Relaxed crystal structures

LaTmS2 (R-3m), relaxed in r2SCAN:
{"group": "R-3m", "cell": {"a": 3.928, "c": 20.249}, "sites": [["La", "3a", 0, 0, 0], ["Tm", "3b", 0, 0, 0.5], ["S", "6c", 0, 0, 0.2402]]}

NaLaSe2 (R-3m), relaxed in r2SCAN:
{"group": "R-3m", "cell": {"a": 4.368, "c": 20.697}, "sites": [["La", "3a", 0, 0, 0], ["Na", "3b", 0, 0, 0.5], ["Se", "6c", 0, 0, 0.2533]]}

Na3Hg (Fm-3m), relaxed in r2SCAN:
{"group": "Fm-3m", "cell": {"a": 7.6}, "sites": [["Na", "4a", 0, 0, 0], ["Na", "8c", 0.25, 0.25, 0.25], ["Hg", "4b", 0.5, 0.5, 0.5]]}

LiPd2P (Fm-3m), relaxed in r2SCAN:
{"group": "Fm-3m", "cell": {"a": 5.928}, "sites": [["Li", "4a", 0, 0, 0], ["Pd", "8c", 0.25, 0.25, 0.25], ["P", "4b", 0.5, 0.5, 0.5]]}

NaPd2P (R-3m), relaxed in r2SCAN:
{"group": "R-3m", "cell": {"a": 4.161, "c": 15.031}, "sites": [["P", "3a", 0, 0, 0], ["Na", "3b", 0, 0, 0.5], ["Pd", "6c", 0, 0, 0.2991]]}

CaPd2Si (R-3m), relaxed in r2SCAN:
{"group": "R-3m", "cell": {"a": 4.235, "c": 14.971}, "sites": [["Si", "3a", 0, 0, 0], ["Ca", "3b", 0, 0, 0.5], ["Pd", "6c", 0, 0, 0.2978]]}

CaPt2Si (R-3m), relaxed in r2SCAN:
{"group": "R-3m", "cell": {"a": 4.184, "c": 15.567}, "sites": [["Si", "3a", 0, 0, 0], ["Ca", "3b", 0, 0, 0.5], ["Pt", "6c", 0, 0, 0.2958]]}

LiPt2P (Fm-3m), relaxed in r2SCAN:
{"group": "Fm-3m", "cell": {"a": 5.969}, "sites": [["Li", "4a", 0, 0, 0], ["Pt", "8c", 0.25, 0.25, 0.25], ["P", "4b", 0.5, 0.5, 0.5]]}

CaCu2Ga (R-3m), relaxed in r2SCAN:
{"group": "R-3m", "cell": {"a": 4.193, "c": 14.877}, "sites": [["Ga", "3a", 0, 0, 0], ["Ca", "3b", 0, 0, 0.5], ["Cu", "6c", 0, 0, 0.3082]]}

LaMgCu2 (R-3m), relaxed in r2SCAN:
{"group": "R-3m", "cell": {"a": 4.539, "c": 14.058}, "sites": [["Mg", "3a", 0, 0, 0], ["La", "3b", 0, 0, 0.5], ["Cu", "6c", 0, 0, 0.2956]]}

PrMgCu2 (R-3m), relaxed in r2SCAN:
{"group": "R-3m", "cell": {"a": 4.522, "c": 13.702}, "sites": [["Mg", "3a", 0, 0, 0], ["Pr", "3b", 0, 0, 0.5], ["Cu", "6c", 0, 0, 0.2913]]}

LaMgAg2 (R-3m), relaxed in r2SCAN:
{"group": "R-3m", "cell": {"a": 4.839, "c": 14.214}, "sites": [["Mg", "3a", 0, 0, 0], ["La", "3b", 0, 0, 0.5], ["Ag", "6c", 0, 0, 0.2826]]}

NdMgAg2 (R-3m), relaxed in r2SCAN:
{"group": "R-3m", "cell": {"a": 4.886, "c": 13.118}, "sites": [["Mg", "3a", 0, 0, 0], ["Nd", "3b", 0, 0, 0.5], ["Ag", "6c", 0, 0, 0.2686]]}

PmMgAg2 (R-3m), relaxed in r2SCAN:
{"group": "R-3m", "cell": {"a": 4.949, "c": 12.495}, "sites": [["Mg", "3a", 0, 0, 0], ["Pm", "3b", 0, 0, 0.5], ["Ag", "6c", 0, 0, 0.2568]]}

PmMgAg2 (Fm-3m), relaxed in r2SCAN:
{"group": "Fm-3m", "cell": {"a": 7.069}, "sites": [["Mg", "4a", 0, 0, 0], ["Pm", "4b", 0.5, 0.5, 0.5], ["Ag", "8c", 0.25, 0.25, 0.25]]}

PmMgAg2 (Fm-3m), relaxed in PBEsol:
{"group": "Fm-3m", "cell": {"a": 7.001}, "sites": [["Pm", "4a", 0, 0, 0], ["Mg", "4b", 0.5, 0.5, 0.5], ["Ag", "8c", 0.25, 0.25, 0.25]]}

NdMgAg2 (R-3m), relaxed in PBEsol:
{"group": "R-3m", "cell": {"a": 4.898, "c": 12.595}, "sites": [["Mg", "3a", 0, 0, 0], ["Nd", "3b", 0, 0, 0.5], ["Ag", "6c", 0, 0, 0.2606]]}
